Relaxed structures from a DFT study of a vacancy of As next to interstitial H in AlAs (F-43m)

They can include metastable forms and reference structures, such as a clean host or a free molecule. Learned potentials proposed many of the starting structures, and made any amorphous part.

A periodic cell (Al128As127H, charge +2), relaxed in DD-r2SCAN (12.1% exact exchange):
256
Lattice="-11.335 11.335 11.335 11.335 -11.335 11.335 11.335 11.335 -11.335" pbc="T T T"
Al 11.344 8.501 -8.502
Al 8.55 11.347 -8.513
As 7.084 7.083 -7.084
As 12.751 7.084 -7.082
As 9.919 9.918 -7.084
As 7.092 12.72 -7.076
Al 11.333 5.669 -5.668
Al 8.501 8.501 -5.667
Al 14.168 8.497 -5.663
Al 5.655 11.347 -5.617
As 7.086 4.251 -4.25
As 9.915 7.086 -4.252
As 12.751 9.916 -4.25
As 12.751 4.251 -4.25
As 4.257 7.08 -4.247
As 15.582 7.077 -4.243
As 7.084 9.918 -4.249
As 9.921 12.745 -4.247
As 4.248 12.753 -4.218
Al 5.665 2.835 -2.836
Al 11.341 2.84 -2.827
Al 2.83 5.664 -2.83
Al 8.5 5.669 -2.835
Al 14.162 5.661 -2.827
Al 5.666 8.501 -2.824
Al 11.333 8.502 -2.835
Al 2.823 11.327 -2.81
Al 8.501 11.336 -2.824
Al 5.675 14.179 -2.81
Al 2.833 17.004 -2.827
As 1.422 1.419 -1.421
As 7.08 1.418 -1.42
As 12.77 1.424 -1.398
As 18.439 1.463 -1.447
As 15.578 4.232 -1.398
As 4.251 4.252 -1.418
As 9.918 4.251 -1.417
As 1.417 7.086 -1.418
As 7.086 7.084 -1.417
As 12.751 7.084 -1.417
As 4.251 9.916 -1.411
As 9.918 9.916 -1.417
As 1.412 12.754 -1.411
As 7.086 12.751 -1.411
As 4.247 15.59 -1.411
As 1.415 18.421 -1.416
Al 5.665 0.003 -0.001
Al 11.302 0.03 -0.025
Al 2.838 2.834 0
Al 8.488 2.842 -0.008
Al 14.218 2.784 0.05
Al 0.006 5.669 0
Al 5.665 5.67 -0.001
Al 11.341 5.661 -0.006
Al 2.832 8.5 0.005
Al 8.504 8.497 0
Al -0.004 11.335 0.005
Al 5.668 11.334 0.006
Al 2.833 14.169 0.005
Al 0.003 16.999 -0.003
H 15.176 1.826 1.007
As 1.422 -1.419 1.418
As 7.078 -1.417 1.416
As 18.427 -1.425 1.449
As -1.385 1.419 1.415
As 4.25 1.417 1.417
As 9.901 1.419 1.415
As 12.77 4.232 1.41
As 1.422 4.255 1.415
As 7.08 4.254 1.416
As -1.41 7.096 1.408
As 4.251 7.085 1.416
As 9.925 7.077 1.414
As 1.416 9.92 1.416
As 7.087 9.915 1.415
As -1.418 12.752 1.418
As 4.25 12.752 1.417
As 9.917 12.751 1.416
As 1.415 15.587 1.418
As 7.082 15.585 1.416
As -1.414 18.416 1.424
Al 5.663 -2.833 2.835
Al 2.839 -0.001 2.835
Al 8.485 0 2.834
Al 0.023 2.844 2.842
Al 5.665 2.835 2.831
Al 11.302 2.859 2.804
Al -2.806 5.701 2.844
Al 2.838 5.671 2.834
Al 8.497 5.672 2.828
Al 14.143 5.7 2.804
Al 0.004 8.51 2.837
Al 5.668 8.502 2.83
Al 11.33 8.505 2.828
Al -2.835 11.339 2.835
Al 2.832 11.338 2.832
Al 8.5 11.334 2.83
Al -0.003 14.17 2.832
Al 5.664 14.17 2.832
Al -2.834 16.993 2.833
Al 2.832 17.005 2.832
Al 13.875 -0.264 3.098
Al 17.266 3.127 3.098
As 7.081 -4.249 4.25
As 9.911 -1.415 4.249
As -1.415 4.253 4.248
As 4.249 4.25 4.249
As 1.415 7.085 4.248
As 7.083 7.086 4.248
As -1.419 9.921 4.25
As 4.249 9.918 4.245
As 9.916 9.919 4.248
As 1.413 12.753 4.247
As 7.084 12.753 4.245
As 4.249 15.589 4.247
As 4.248 -1.42 4.254
As 15.617 -1.425 4.259
As 1.422 1.416 4.253
As 7.078 1.418 4.251
As 12.721 1.463 4.271
As 9.912 4.254 4.251
As 15.539 4.281 4.271
As 12.748 7.09 4.251
As -4.248 12.754 4.254
As -1.417 15.586 4.253
Al 5.661 -5.663 5.664
Al 11.327 -5.673 5.672
Al 14.152 -2.86 5.694
Al 8.492 -2.838 5.672
Al 0.009 0.001 5.668
Al 5.663 -0.001 5.667
Al 11.3 -0.01 5.696
Al -2.808 2.85 5.694
Al 2.838 2.835 5.669
Al 8.492 2.835 5.664
Al 14.176 2.826 5.717
Al -5.658 5.701 5.696
Al 0.005 5.675 5.672
Al 5.67 5.663 5.659
Al 11.331 5.671 5.662
Al -2.83 8.51 5.672
Al 2.832 8.505 5.659
Al 8.505 8.497 5.659
Al -5.667 11.339 5.667
Al -0.005 11.341 5.664
Al 5.667 11.335 5.652
Al -2.831 14.169 5.671
Al 2.825 14.177 5.655
Al 8.497 14.17 5.659
Al -5.669 16.993 5.668
As 7.084 -7.081 7.079
As 12.752 -7.083 7.082
As 9.915 -4.25 7.084
As 7.081 -1.416 7.083
As 12.749 -1.415 7.087
As 4.249 1.416 7.084
As 9.906 1.426 7.092
As 1.415 4.25 7.082
As -4.254 4.253 7.087
As 7.081 4.251 7.084
As 12.746 4.256 7.086
As -7.094 7.096 7.092
As -1.418 7.087 7.084
As 4.241 7.077 7.073
As 9.917 7.085 7.082
As -4.252 9.921 7.083
As 1.413 9.918 7.079
As 7.082 9.92 7.078
As -7.084 12.752 7.084
As -1.41 12.755 7.092
As 4.248 12.754 7.068
Al 11.341 -8.501 8.5
Al 8.495 -5.664 8.498
Al 5.661 -2.83 8.497
Al 11.327 -2.838 8.507
Al 2.832 0.002 8.499
Al 8.492 -0.003 8.506
Al 0.003 2.837 8.505
Al 5.667 2.829 8.498
Al 11.332 2.834 8.508
Al -2.83 5.675 8.507
Al 2.833 5.66 8.5
Al 8.505 5.662 8.494
Al -5.665 8.51 8.506
Al -0.004 8.507 8.498
Al 5.677 8.473 8.468
Al 11.34 8.497 8.494
Al -8.497 11.335 8.498
Al -2.838 11.341 8.497
Al 8.529 11.325 8.467
Al 2.808 11.364 8.469
Al 5.637 14.194 8.469
As 9.919 -7.079 9.913
As 7.084 -4.245 9.915
As 4.249 -1.413 9.915
As 9.917 -1.414 9.917
As 1.415 1.416 9.917
As 7.082 1.418 9.918
As -1.42 4.25 9.917
As 4.248 4.245 9.914
As 9.915 4.252 9.919
As -4.254 7.085 9.917
As 1.411 7.082 9.913
As 7.081 7.082 9.916
As -7.086 9.92 9.918
As -1.423 9.918 9.915
As 4.204 9.898 9.888
As 9.92 9.92 9.916
Al 5.931 11.071 11.042
Al 8.55 -8.509 11.343
Al 5.637 -5.635 11.31
Al 2.825 -2.821 11.327
Al 8.497 -2.825 11.334
Al -0.003 0.002 11.334
Al 5.664 0.002 11.334
Al -2.833 2.835 11.34
Al 2.833 2.829 11.335
Al 8.502 2.829 11.334
Al 5.675 5.644 11.325
Al -5.668 5.671 11.34
Al -0.002 5.66 11.335
Al -8.497 8.5 11.334
Al -2.843 8.505 11.334
Al 2.841 8.452 11.343
Al 8.527 8.475 11.319
Al -11.312 11.327 11.325
As 7.104 -7.054 12.706
As 4.248 -4.234 12.75
As 1.412 4.245 12.749
As -1.429 7.076 12.743
As 1.386 9.898 12.706
As 1.413 -1.414 12.751
As 7.084 -1.412 12.751
As 4.25 1.417 12.752
As 7.086 4.245 12.753
As -7.086 7.085 12.753
As 4.248 7.052 12.75
Al 5.667 -2.819 14.169
Al 2.832 0.002 14.166
Al -0.004 2.829 14.169
Al 5.668 2.828 14.17
Al 2.823 5.644 14.177
Al -2.843 5.663 14.172
Al -0.035 8.473 14.179
Al 5.655 8.451 14.157
As 7.082 -4.244 15.584
As 4.249 -1.412 15.586
As 1.416 1.418 15.584
As 4.251 4.245 15.588
As -1.418 4.251 15.583
As 1.414 7.082 15.583
Al 2.832 -2.825 16.999
Al 0.004 -0.003 16.994
Al 2.832 2.829 17.004
As 1.415 -1.414 18.419
As -1.41 1.426 18.408

A periodic cell (Al128As127H), relaxed in DD-r2SCAN (12.1% exact exchange):
256
Lattice="-11.335 11.335 11.335 11.335 -11.335 11.335 11.335 11.335 -11.335" pbc="T T T"
Al 8.512 11.324 -8.49
As 12.736 7.068 -7.07
As 9.913 9.892 -7.058
As 7.107 12.753 -7.074
Al 5.67 5.661 -5.655
Al 14.15 8.494 -5.66
Al 11.322 11.325 -5.65
Al 11.33 5.645 -5.641
Al 8.509 8.46 -5.626
Al 5.702 11.331 -5.65
As 4.266 12.751 -4.256
As 7.079 4.233 -4.23
As 12.739 4.234 -4.214
As 9.906 7.019 -4.185
As 4.248 7.082 -4.248
As 7.102 9.904 -4.228
As 12.736 9.904 -4.234
Al 5.628 2.837 -2.838
Al 11.336 2.807 -2.774
Al 14.177 5.662 -2.829
Al 5.67 8.489 -2.827
Al 11.33 8.475 -2.811
Al 8.509 11.329 -2.814
Al 5.675 14.173 -2.832
Al 8.497 5.577 -2.743
As 12.804 1.434 -1.386
As 4.217 4.251 -1.417
As 15.648 4.275 -1.441
As 12.739 7.048 -1.4
As 7.079 7.064 -1.399
As 4.245 9.916 -1.426
As 9.92 9.904 -1.399
As 7.085 12.752 -1.41
As 4.253 15.594 -1.422
As 9.868 4.089 -1.255
Al 17.03 0.003 0.003
Al 2.796 2.836 -0.002
Al 14.245 2.865 -0.032
Al 11.336 5.608 0.027
Al 5.628 5.672 -0.003
Al 2.82 8.51 -0.006
Al 8.501 8.483 0.014
Al 14.167 8.481 0.003
Al 5.663 11.331 -0.002
Al 11.337 11.329 0.01
Al 2.838 14.17 -0.005
Al 2.795 19.817 -0.008
Al 8.296 2.692 0.142
Al 11.431 0.376 0.377
As 12.804 -1.386 1.434
As -1.417 1.417 1.417
As 4.205 1.417 1.417
H 8.56 1.417 1.417
As 15.617 1.417 1.417
As 12.804 4.22 1.4
As 1.392 4.262 1.418
As -1.418 7.101 1.418
As 4.225 7.089 1.422
As 9.918 7.054 1.418
As 1.412 9.928 1.418
As 7.077 9.908 1.416
As 12.757 9.907 1.419
As -1.419 12.752 1.417
As 4.25 12.752 1.417
As 9.916 12.752 1.417
As 1.412 15.576 1.416
As -1.418 18.402 1.416
As 4.225 18.415 1.412
As 1.392 21.241 1.417
As 7.009 4.262 1.458
Al 11.431 2.458 2.458
Al 8.296 0.142 2.692
Al 5.628 -2.838 2.838
Al 11.336 -2.774 2.807
Al 2.796 -0.002 2.836
Al -0.016 2.847 2.847
Al 17.03 2.831 2.831
Al 8.532 5.606 2.838
Al 14.188 5.646 2.828
Al -2.825 5.682 2.844
Al 2.795 5.687 2.842
Al -0.01 8.521 2.842
Al 5.67 8.484 2.836
Al 11.337 8.48 2.824
Al -2.837 11.341 2.84
Al 2.838 11.333 2.84
Al 8.498 11.329 2.828
Al 0.002 14.159 2.84
Al 5.663 14.173 2.836
Al -2.826 16.982 2.84
Al 2.82 16.993 2.84
Al -0.013 19.819 2.844
Al 14.245 -0.032 2.866
Al 5.577 2.857 2.857
As 9.997 4.033 4.033
As 9.868 -1.255 4.089
As 7.079 -4.23 4.234
As 12.739 -4.214 4.234
As 12.804 1.4 4.22
As 15.615 4.249 4.249
As 7.097 7.048 4.235
As 12.753 7.053 4.23
As 9.914 9.902 4.235
As 7.085 12.752 4.244
As 4.217 -1.417 4.251
As 15.648 -1.442 4.276
As 1.392 1.417 4.263
As 7.009 1.458 4.263
As -1.412 4.281 4.282
As 4.192 4.275 4.275
As -4.237 7.099 4.266
As 1.397 7.109 4.269
As -1.421 9.934 4.266
As 4.253 9.909 4.257
As 1.422 12.75 4.262
As -4.258 12.753 4.261
As -1.415 15.568 4.265
As 4.245 15.587 4.26
As -4.233 18.397 4.265
Al 11.326 5.542 5.542
Al 11.33 -5.641 5.646
Al 8.497 -2.743 5.577
Al 11.336 0.027 5.608
Al 8.532 2.838 5.606
Al 14.188 2.828 5.646
Al 11.325 11.327 5.648
Al 5.67 -5.656 5.661
Al 14.177 -2.829 5.663
Al 5.628 -0.004 5.672
Al -2.825 2.844 5.683
Al 2.795 2.842 5.687
Al -5.654 5.671 5.671
Al -0.013 5.718 5.718
Al 5.662 5.667 5.667
Al -2.829 8.518 5.696
Al 2.825 8.513 5.688
Al 8.506 8.473 5.651
Al 14.16 8.481 5.656
Al -5.665 11.333 5.685
Al 0.002 11.345 5.689
Al 5.675 11.33 5.666
Al -2.834 14.155 5.686
Al 2.832 14.166 5.688
As 9.906 -4.185 7.019
As 12.739 -1.401 7.048
As 7.097 4.235 7.048
As 9.933 7.004 7.004
As 12.736 -7.07 7.068
As 4.248 -4.248 7.082
As 7.079 -1.4 7.064
As -1.418 1.418 7.102
As 4.225 1.422 7.089
As 9.918 1.418 7.054
As 12.753 4.23 7.053
As -4.237 4.266 7.099
As 1.397 4.269 7.109
As 4.251 7.088 7.088
As 15.586 7.081 7.081
As -4.237 9.934 7.121
As 1.418 9.939 7.116
As 7.098 9.903 7.07
As 12.732 9.9 7.06
As -1.417 12.751 7.115
As 4.266 12.752 7.09
As -1.401 7.165 7.165
Al 14.15 -5.66 8.494
Al 8.509 -5.627 8.461
Al 5.67 -2.827 8.49
Al 11.33 -2.812 8.475
Al 2.82 -0.006 8.511
Al 8.501 0.014 8.483
Al 14.167 0.002 8.481
Al -0.01 2.841 8.521
Al 5.67 2.836 8.484
Al 11.337 2.824 8.481
Al -2.829 5.696 8.519
Al 2.825 5.688 8.513
Al 8.506 5.65 8.473
Al 14.16 5.656 8.481
Al -5.673 8.502 8.502
Al 5.681 8.498 8.498
Al 11.322 8.451 8.451
Al 2.853 11.341 8.523
Al 8.51 11.325 8.487
Al 5.702 14.173 8.484
Al -0.009 8.627 8.627
Al -2.803 11.33 8.563
As 9.913 -7.058 9.892
As 7.102 -4.228 9.904
As 12.736 -4.234 9.904
As 4.245 -1.426 9.917
As 9.92 -1.399 9.904
As 1.412 1.418 9.928
As 7.077 1.416 9.909
As 12.757 1.419 9.908
As 9.914 4.235 9.903
As -1.421 4.266 9.934
As 4.253 4.256 9.91
As -4.238 7.121 9.934
As 1.418 7.116 9.939
As 7.098 7.07 9.903
As 12.732 7.06 9.9
As -7.143 9.894 9.894
As 4.28 9.92 9.92
As 9.923 9.887 9.888
As -4.326 12.711 9.907
As 7.107 12.75 9.909
As -1.338 10.136 10.136
Al 8.512 -8.49 11.324
Al 11.322 -5.651 11.326
Al 5.702 -5.65 11.331
Al 8.509 -2.814 11.329
Al 5.663 -0.002 11.331
Al 11.337 0.01 11.329
Al -2.837 2.84 11.341
Al 2.838 2.839 11.334
Al 8.498 2.828 11.329
Al 11.325 5.648 11.328
Al -5.665 5.685 11.333
Al 0.002 5.688 11.345
Al 5.675 5.666 11.331
Al 2.853 8.523 11.341
Al 8.51 8.486 11.325
Al -2.803 8.563 11.331
Al -5.758 11.312 11.312
Al 11.319 11.322 11.322
As 1.422 4.261 12.75
As -4.326 9.906 12.711
As 7.107 -7.075 12.754
As 4.267 -4.256 12.752
As 7.085 -1.41 12.752
As 4.25 1.417 12.752
As 7.085 4.244 12.752
As -4.258 4.26 12.753
As -1.417 7.115 12.751
As 4.266 7.09 12.753
As 7.107 9.908 12.751
Al 5.675 -2.832 14.174
Al 2.838 -0.006 14.171
Al 0.002 2.84 14.159
Al 5.663 2.836 14.173
Al -2.834 5.686 14.155
Al 2.832 5.688 14.167
Al 5.702 8.484 14.173
As 4.253 -1.423 15.595
As 1.412 1.416 15.576
As -1.415 4.265 15.568
As 4.245 4.26 15.587
Al -2.826 2.84 16.983
Al 2.82 2.84 16.993
As -1.418 1.416 18.402
As 4.225 1.412 18.415
As -4.233 4.265 18.397
Al 2.795 -0.008 19.817
Al -0.012 2.843 19.82
As 1.392 1.416 21.242

A periodic cell (Al128As127H, charge -1, net moment 1 μB), relaxed in DD-r2SCAN (12.1% exact exchange):
256
Lattice="-11.335 11.335 11.335 11.335 -11.335 11.335 11.335 11.335 -11.335" pbc="T T T"
As 9.919 9.923 -7.09
Al 8.499 8.506 -5.676
Al 14.163 8.501 -5.665
As 9.919 7.095 -4.264
As 7.084 9.918 -4.251
As 7.084 4.248 -4.248
As 4.254 7.082 -4.249
Al 5.682 2.824 -2.816
Al 11.372 2.85 -2.827
Al 2.844 5.663 -2.828
Al 8.504 5.677 -2.843
Al 14.177 5.668 -2.842
Al 5.671 8.495 -2.829
Al 11.336 8.507 -2.84
Al 2.838 11.33 -2.835
Al 8.502 11.336 -2.836
Al 5.667 14.168 -2.84
As 9.947 4.29 -1.458
As 7.104 1.423 -1.398
As 4.26 4.245 -1.411
As 15.606 4.261 -1.43
As 1.425 7.079 -1.411
As 7.09 7.079 -1.414
As 12.767 7.102 -1.433
As 4.255 9.914 -1.414
As 9.918 9.919 -1.417
As 1.418 12.749 -1.42
As 7.085 12.753 -1.418
As 4.248 15.583 -1.423
As 12.644 1.432 -1.309
Al 16.979 0.009 0.01
Al 8.803 2.647 -0.032
Al 2.838 2.831 0.002
Al 14.162 2.85 -0.037
Al 19.832 2.824 0.006
Al 5.746 5.593 0.008
Al 0.004 5.665 0.006
Al 11.356 5.68 -0.022
Al 2.862 8.475 0.007
Al 8.507 8.495 0.004
Al 0.008 11.33 0.002
Al 5.671 11.332 0.002
Al 2.834 14.165 -0.002
Al 2.83 19.833 -0.008
Al 10.873 0.653 0.461
As 12.57 -1.227 1.403
As -1.413 1.415 1.421
As 4.254 1.412 1.414
As 15.56 1.424 1.419
As 7.227 4.122 1.351
As 1.423 4.252 1.423
As 12.792 4.29 1.388
As 4.297 7.04 1.409
As -1.413 7.085 1.421
As 9.924 7.076 1.41
As 1.432 9.903 1.415
As 7.084 9.914 1.421
As 4.251 12.748 1.418
As 1.403 15.572 1.412
As 4.219 18.385 1.408
H 9.586 0.205 1.749
Al 11.367 2.648 2.532
Al 11.353 -2.8 2.827
Al 2.834 0.002 2.831
Al 14.131 -0.015 2.834
Al 19.831 -0.001 2.829
Al -0.001 2.844 2.843
Al 5.731 2.811 2.791
Al 16.989 2.827 2.826
Al 8.528 5.605 2.807
Al -2.833 5.667 2.838
Al 2.855 5.66 2.84
Al 14.178 5.677 2.83
Al 0.008 8.5 2.841
Al 5.676 8.483 2.839
Al 11.331 8.495 2.828
Al -2.83 11.334 2.839
Al 2.836 11.328 2.84
Al 8.496 11.334 2.838
Al -0.006 14.159 2.838
Al 5.671 14.167 2.831
Al 2.815 16.981 2.834
Al -0.002 19.838 2.828
Al 8.479 -0.258 2.856
As 9.984 4.122 4.108
As 15.584 -1.414 4.245
As 7.155 1.363 4.18
As 12.732 1.423 4.231
As 18.418 1.419 4.248
As 4.293 4.228 4.226
As 7.107 7.05 4.227
As 12.748 7.079 4.244
As -1.422 15.583 4.249
As 4.249 15.576 4.248
As 1.414 18.421 4.244
As 9.927 -1.505 4.343
As 4.241 -1.421 4.253
As 1.421 1.425 4.252
As 15.582 4.248 4.25
As -1.409 4.271 4.271
As -4.246 7.086 4.256
As 1.43 7.086 4.259
As -1.411 9.919 4.256
As 4.249 9.906 4.259
As 9.914 9.914 4.25
As 1.414 12.743 4.254
As 7.073 12.746 4.261
As -4.248 12.754 4.251
Al 5.699 -0.008 5.636
Al 8.544 2.811 5.604
Al 11.327 5.593 5.589
Al 8.488 -2.886 5.721
Al 14.175 -2.836 5.662
Al 0 0.007 5.664
Al 11.343 0.002 5.664
Al 16.999 -0.001 5.663
Al -2.834 2.838 5.665
Al 2.851 2.844 5.658
Al 14.15 2.824 5.652
Al 0 5.705 5.702
Al 5.676 5.663 5.659
Al 17.001 5.663 5.664
Al -2.829 8.503 5.679
Al 2.817 8.517 5.698
Al 8.496 8.483 5.659
Al 14.164 8.495 5.663
Al -5.663 11.334 5.671
Al -0.01 11.344 5.69
Al 5.646 11.334 5.689
Al 11.333 11.332 5.664
Al -2.827 14.162 5.681
Al 2.837 14.161 5.669
Al -5.664 16.998 5.669
Al -0.001 17.004 5.661
Al 5.664 16.988 5.671
As 7.109 4.228 7.042
As 9.925 7.041 7.038
As 12.758 -7.087 7.086
As 9.926 -4.285 7.116
As 4.255 -4.247 7.08
As 1.416 -1.409 7.081
As 7.081 -1.421 7.094
As 12.758 -1.421 7.084
As -1.415 1.422 7.084
As 4.274 1.415 7.06
As 9.92 1.412 7.081
As 15.582 1.417 7.078
As 12.745 4.245 7.074
As -4.246 4.254 7.084
As 1.429 4.264 7.086
As -1.402 7.143 7.141
As 4.251 7.085 7.083
As 15.584 7.082 7.081
As -4.246 9.921 7.086
As 1.396 9.937 7.124
As 7.076 9.906 7.085
As 12.749 9.914 7.079
As 4.216 12.741 7.119
As 9.917 12.748 7.084
As -7.078 12.752 7.087
As -1.419 12.759 7.109
As 1.429 15.596 7.064
As 7.087 15.576 7.086
Al 8.501 -5.689 8.52
Al 5.665 -2.834 8.507
Al 11.343 -2.837 8.505
Al 2.847 0.006 8.487
Al 8.504 0.002 8.501
Al 0.006 2.843 8.498
Al 5.677 2.844 8.483
Al 11.332 2.831 8.497
Al -2.83 5.679 8.5
Al 2.816 5.704 8.518
Al 8.495 5.66 8.479
Al 14.163 5.663 8.491
Al -5.663 8.499 8.495
Al 5.637 8.517 8.518
Al 11.328 8.475 8.473
Al -2.834 11.32 8.539
Al 8.495 11.328 8.499
Al 5.666 14.161 8.498
Al -0.051 8.625 8.624
Al 2.75 11.381 8.585
As 9.923 -7.098 9.932
As 7.09 -4.249 9.92
As 4.254 -1.409 9.918
As 9.923 -1.417 9.918
As 1.425 1.42 9.909
As 7.083 1.425 9.914
As -1.411 4.258 9.917
As 4.248 4.264 9.906
As 9.911 4.252 9.912
As -4.246 7.087 9.916
As 1.394 7.131 9.941
As 7.075 7.086 9.905
As 12.746 7.079 9.91
As -7.085 9.914 9.912
As 4.211 9.937 9.938
As 9.92 9.903 9.903
As -9.916 12.749 9.917
As 7.08 12.743 9.92
As -1.403 10.108 10.099
Al 5.673 -5.666 11.336
Al 2.84 -2.828 11.334
Al 8.507 -2.832 11.337
Al 0.004 0.002 11.331
Al 5.671 0.007 11.335
Al -2.829 2.838 11.33
Al 2.836 2.843 11.329
Al 8.492 2.844 11.335
Al -5.664 5.666 11.327
Al -0.009 5.691 11.344
Al 5.632 5.705 11.335
Al 11.329 5.665 11.331
Al -2.827 8.535 11.316
Al 8.493 8.5 11.327
Al -5.664 11.337 11.327
Al 11.332 11.33 11.327
Al 2.711 8.625 11.386
As 4.25 1.422 12.75
As 9.914 1.415 12.748
As -4.248 4.251 12.75
As 1.417 4.258 12.746
As 7.064 4.271 12.744
As 4.193 7.143 12.737
As 9.913 7.085 12.748
As -4.343 9.83 12.742
As -9.918 9.918 12.747
As 7.078 9.919 12.746
As 7.085 -7.087 12.756
As 4.263 -4.24 12.751
As 1.417 -1.416 12.752
As 7.09 -1.412 12.751
As -1.417 1.416 12.752
As -1.424 7.107 12.758
Al 5.676 -2.829 14.17
Al 2.835 0.001 14.168
Al 0.004 2.838 14.164
Al 5.67 2.838 14.169
Al -2.829 5.676 14.164
Al 2.835 5.679 14.164
Al 8.497 5.667 14.168
Al -5.722 8.449 14.181
Al 5.655 8.503 14.164
As 4.251 -1.417 15.586
As 1.417 1.418 15.585
As -1.415 4.251 15.582
As 4.25 4.254 15.581
As -4.26 7.068 15.595
As 1.418 7.087 15.58
As 7.079 7.086 15.58
Al -2.832 2.832 16.999
Al 2.84 2.833 17.003
Al 0.007 5.666 16.999
Al 2.835 -0.005 19.831
Al 0.002 2.83 19.835
